Relaxed crystal structures

SmTmO3 (Pnma), relaxed in PBE0:
{"group": "Pnma", "cell": {"a": 5.93, "b": 8.327, "c": 5.671}, "sites": [["Sm", "4c", 0.0556, 0.25, 0.4795], ["Tm", "4a", 0, 0, 0], ["O", "4c", 0.4335, 0.25, 0.638], ["O", "8d", 0.1936, 0.5738, 0.6909]]}

Sr3GeO (Pnma), relaxed in PBE0:
{"group": "Pnma", "cell": {"a": 7.154, "b": 10.105, "c": 7.137}, "sites": [["Sr", "4c", 0.0082, 0.25, 0.0572], ["Sr", "8d", 0.2225, 0.0298, 0.7221], ["Ge", "4c", 0.4791, 0.25, -0.0045], ["O", "4a", 0, 0, 0]]}

CaPbO3 (Pnma), relaxed in PBE0:
{"group": "Pnma", "cell": {"a": 5.875, "b": 8.147, "c": 5.651}, "sites": [["Ca", "4c", 0.0583, 0.25, 0.4832], ["Pb", "4a", 0, 0, 0], ["O", "4c", 0.4431, 0.25, 0.6226], ["O", "8d", 0.196, 0.5647, 0.6917]]}

YScO3 (Pnma), relaxed in PBE0:
{"group": "Pnma", "cell": {"a": 5.694, "b": 7.913, "c": 5.412}, "sites": [["Y", "4c", 0.062, 0.25, 0.4798], ["Sc", "4a", 0, 0, 0], ["O", "4c", 0.4422, 0.25, 0.6296], ["O", "8d", 0.1946, 0.5683, 0.6921]]}

NdScO3 (Pnma), relaxed in PBE0:
{"group": "Pnma", "cell": {"a": 5.79, "b": 8.007, "c": 5.571}, "sites": [["Nd", "4c", 0.0561, 0.25, 0.4842], ["Sc", "4a", 0, 0, 0], ["O", "4c", 0.459, 0.25, 0.6088], ["O", "8d", 0.2002, 0.5575, 0.6992]]}

DyAlO3 (Pnma), relaxed in PBE0:
{"group": "Pnma", "cell": {"a": 5.323, "b": 7.361, "c": 5.165}, "sites": [["Dy", "4c", 0.0545, 0.25, 0.4871], ["Al", "4a", 0, 0, 0], ["O", "4c", 0.4778, 0.25, 0.5848], ["O", "8d", 0.2061, 0.5447, 0.706]]}

CaTiO3 (Pnma), relaxed in PBE0:
{"group": "Pnma", "cell": {"a": 5.434, "b": 7.61, "c": 5.355}, "sites": [["Ca", "4c", 0.0391, 0.25, 0.4921], ["Ti", "4a", 0, 0, 0], ["O", "4c", 0.4818, 0.25, 0.5739], ["O", "8d", 0.2114, 0.5387, 0.7109]]}

Sr3SiO (Pnma), relaxed in PBE0:
{"group": "Pnma", "cell": {"a": 7.131, "b": 10.082, "c": 7.119}, "sites": [["Sr", "4c", 0.0087, 0.25, 0.0581], ["Sr", "8d", 0.2213, 0.0302, 0.721], ["Si", "4c", 0.4781, 0.25, -0.0048], ["O", "4a", 0, 0, 0]]}

NaTaO3 (Pnma), relaxed in PBE0:
{"group": "Pnma", "cell": {"a": 5.524, "b": 7.779, "c": 5.467}, "sites": [["Na", "4c", 0.0208, 0.25, 0.5037], ["Ta", "4a", 0, 0, 0], ["O", "4c", -0.0118, 0.25, 0.0645], ["O", "8d", 0.216, 0.5329, 0.2847]]}

SmAlO3 (Pnma), relaxed in PBE0:
{"group": "Pnma", "cell": {"a": 5.298, "b": 7.461, "c": 5.272}, "sites": [["Sm", "4c", 0.0332, 0.25, 0.4922], ["Al", "4a", 0, 0, 0], ["O", "4c", 0.4881, 0.25, 0.5689], ["O", "8d", 0.2201, 0.5368, 0.7209]]}
